Relaxed surfaces of Zr2CO (Fd-3m)

Miller indices refer to the conventional cell with roughly a = 9.3 Å. A slab's termination, or an adsorbate's site, needn't be the most stable one. Unless it was free, the lattice is the bulk crystal's, which may come from another functional.

A (111) slab with Zr2O4 beyond the crystal's formula (C7O11Zr16), relaxed in r2SCAN:
34
Lattice="6.5915 0 0 -3.2957 5.7084 0 0 0 25.7639" pbc="T T F"
O 1.648 0.998 7.879
O 0.04 3.782 7.879
O 3.255 3.782 7.879
Zr -0.021 1.891 8.814
Zr 3.316 1.891 8.814
Zr -1.648 4.757 8.793
Zr 1.648 4.781 8.814
C 3.307 0.006 10.176
C 6.58 0.006 10.176
C 4.944 2.841 10.176
O 1.648 2.854 10.285
Zr 4.944 0.951 11.429
Zr 1.648 0.843 11.529
Zr -0.094 3.86 11.529
Zr 3.39 3.86 11.529
O 0 1.903 12.882
O 3.296 1.903 12.882
C -1.648 4.757 12.882
O 1.648 4.757 12.882
Zr -1.648 2.963 14.234
Zr -3.202 5.654 14.234
Zr -0.094 5.654 14.234
Zr 1.648 2.854 14.335
O 4.944 0.951 15.479
C 1.648 0.964 15.587
C 0.011 3.799 15.587
C 3.285 3.799 15.587
Zr 0.021 1.915 16.95
Zr 3.275 1.915 16.95
Zr 1.648 4.733 16.95
Zr -1.648 4.757 16.971
O 3.336 0.023 17.885
O 6.551 0.023 17.885
O 4.944 2.808 17.885

A (111) slab with Zr4O6 beyond the crystal's formula (C14O20Zr32), relaxed in r2SCAN:
66
Lattice="6.5915 0 0 0 11.4168 0 0 0 25.7639" pbc="T T F"
O 4.944 0.995 7.859
O 3.351 3.76 7.87
O 6.537 3.76 7.87
O 0.033 9.467 7.865
O 3.262 9.467 7.865
Zr 4.944 4.873 8.725
Zr 0.005 1.896 8.822
Zr 3.291 1.896 8.822
Zr 1.648 4.672 8.814
Zr 1.648 10.496 8.823
Zr 4.944 10.512 8.789
Zr 3.381 7.67 8.893
Zr 6.506 7.67 8.893
C 0.007 0.002 10.173
C 3.288 0.002 10.173
C 1.648 2.864 10.182
C 3.302 5.696 10.165
C 6.585 5.696 10.165
C 4.944 8.554 10.215
O 4.944 2.829 10.287
O 1.648 8.582 10.3
Zr 1.648 0.959 11.429
Zr 4.944 6.623 11.419
Zr 4.944 0.838 11.525
Zr 0.078 3.86 11.507
Zr 3.218 3.86 11.507
Zr 1.648 6.548 11.487
Zr 3.389 9.556 11.527
Zr 6.498 9.556 11.527
O 0 1.903 12.882
O 3.296 1.903 12.882
O 4.944 4.743 12.896
C 1.648 4.761 12.853
O 0 7.611 12.882
O 3.296 7.611 12.882
O 1.648 10.48 12.868
C 4.944 10.462 12.911
Zr 1.648 2.968 14.238
Zr 0.094 5.666 14.237
Zr 3.202 5.666 14.237
Zr 4.944 2.847 14.335
Zr 1.648 8.599 14.345
Zr 4.944 8.674 14.277
Zr 3.374 11.362 14.257
Zr 6.514 11.362 14.257
O 1.648 0.977 15.477
O 4.944 6.64 15.464
C 1.648 6.668 15.549
C 4.944 0.941 15.582
C 3.303 3.803 15.59
C 6.584 3.803 15.59
C 0.006 9.527 15.599
C 3.289 9.527 15.599
Zr 3.301 1.909 16.942
Zr 6.587 1.909 16.942
Zr 4.944 4.727 16.941
Zr 0.085 7.553 16.871
Zr 3.211 7.553 16.871
Zr 4.944 10.551 16.95
Zr 1.648 4.71 16.975
Zr 1.648 10.349 17.039
O 0.055 0.045 17.894
O 3.241 0.045 17.894
O 1.648 2.811 17.905
O 3.329 5.756 17.899
O 6.558 5.756 17.899

A (111) slab with Zr2O2 beyond the crystal's formula (C7O9Zr16), relaxed in r2SCAN:
32
Lattice="6.5915 0 0 -3.2957 5.7084 0 0 0 25.7639" pbc="T T F"
O 1.68 1.03 7.856
O 0.085 3.794 7.856
Zr -0.095 1.848 8.733
Zr -1.622 4.772 8.817
Zr 3.276 1.827 8.897
Zr 1.572 4.778 8.897
C 0.012 0.015 10.172
C -1.629 2.857 10.172
C -0.012 5.701 10.205
O 1.65 2.856 10.308
Zr 4.966 0.964 11.417
Zr 1.645 0.859 11.508
Zr -0.081 3.85 11.508
Zr 3.394 3.863 11.488
O 0 1.903 12.882
O 3.296 1.903 12.882
C -1.648 4.757 12.882
O 1.648 4.757 12.882
Zr 1.626 2.841 14.347
Zr -1.645 2.947 14.256
Zr -3.214 5.664 14.256
Zr -0.099 5.651 14.275
O 4.941 0.95 15.455
C 1.629 0.949 15.592
C -0.012 3.79 15.592
C 3.308 3.813 15.559
Zr 3.315 1.979 16.867
Zr -1.674 4.742 16.947
Zr 1.723 4.736 16.867
Zr 0.095 1.958 17.031
O 6.507 0.012 17.908
O 4.911 2.775 17.908

A (111) slab with Zr4O2 beyond the crystal's formula (C14O16Zr32), relaxed in r2SCAN:
62
Lattice="6.5915 0 0 0 11.4168 0 0 0 25.7639" pbc="T T F"
O 1.648 1.005 7.847
O 4.944 6.703 7.841
O 0.041 3.815 7.856
O 3.254 3.815 7.856
Zr 1.648 4.778 8.743
Zr 3.331 1.884 8.77
Zr 6.556 1.884 8.77
Zr 4.944 4.721 8.79
Zr 0.013 7.538 8.827
Zr 3.283 7.538 8.827
Zr 1.648 10.566 8.858
Zr 4.944 10.524 9.006
C 0.003 0.003 10.201
C 3.293 0.003 10.201
C 4.944 2.879 10.162
C 0 5.738 10.192
C 3.295 5.738 10.192
C 1.648 8.555 10.167
O 4.944 8.539 10.278
Zr 4.944 0.999 11.415
Zr 1.648 6.656 11.413
Zr 1.648 0.861 11.55
Zr 3.365 3.859 11.533
Zr 6.523 3.859 11.533
Zr 4.944 6.59 11.515
Zr 0.081 9.549 11.478
Zr 3.214 9.549 11.478
O 3.324 7.625 12.847
O 6.564 7.625 12.847
O 3.324 1.889 12.917
O 6.564 1.889 12.917
O 1.648 4.757 12.882
C 4.944 4.757 12.882
C 1.648 10.465 12.882
O 4.944 10.465 12.882
Zr 4.944 2.924 14.249
Zr 3.365 5.655 14.231
Zr 6.523 5.655 14.231
Zr 1.648 8.653 14.214
Zr 4.944 8.515 14.349
Zr 0.081 11.382 14.286
Zr 3.214 11.382 14.286
Zr 1.648 2.858 14.351
O 4.944 0.975 15.486
C 1.648 0.959 15.597
C 0 3.776 15.572
C 3.295 3.776 15.572
C 4.944 6.635 15.602
C 0.003 9.511 15.562
C 3.293 9.511 15.562
Zr 4.944 10.407 16.758
Zr 0.013 1.976 16.937
Zr 3.283 1.976 16.937
Zr 1.648 10.365 16.905
Zr 1.648 4.736 17.021
Zr 4.944 4.793 16.974
Zr 3.331 7.63 16.993
Zr 6.556 7.63 16.993
O 4.944 2.811 17.923
O 0.041 5.699 17.907
O 3.254 5.699 17.907
O 1.648 8.509 17.917
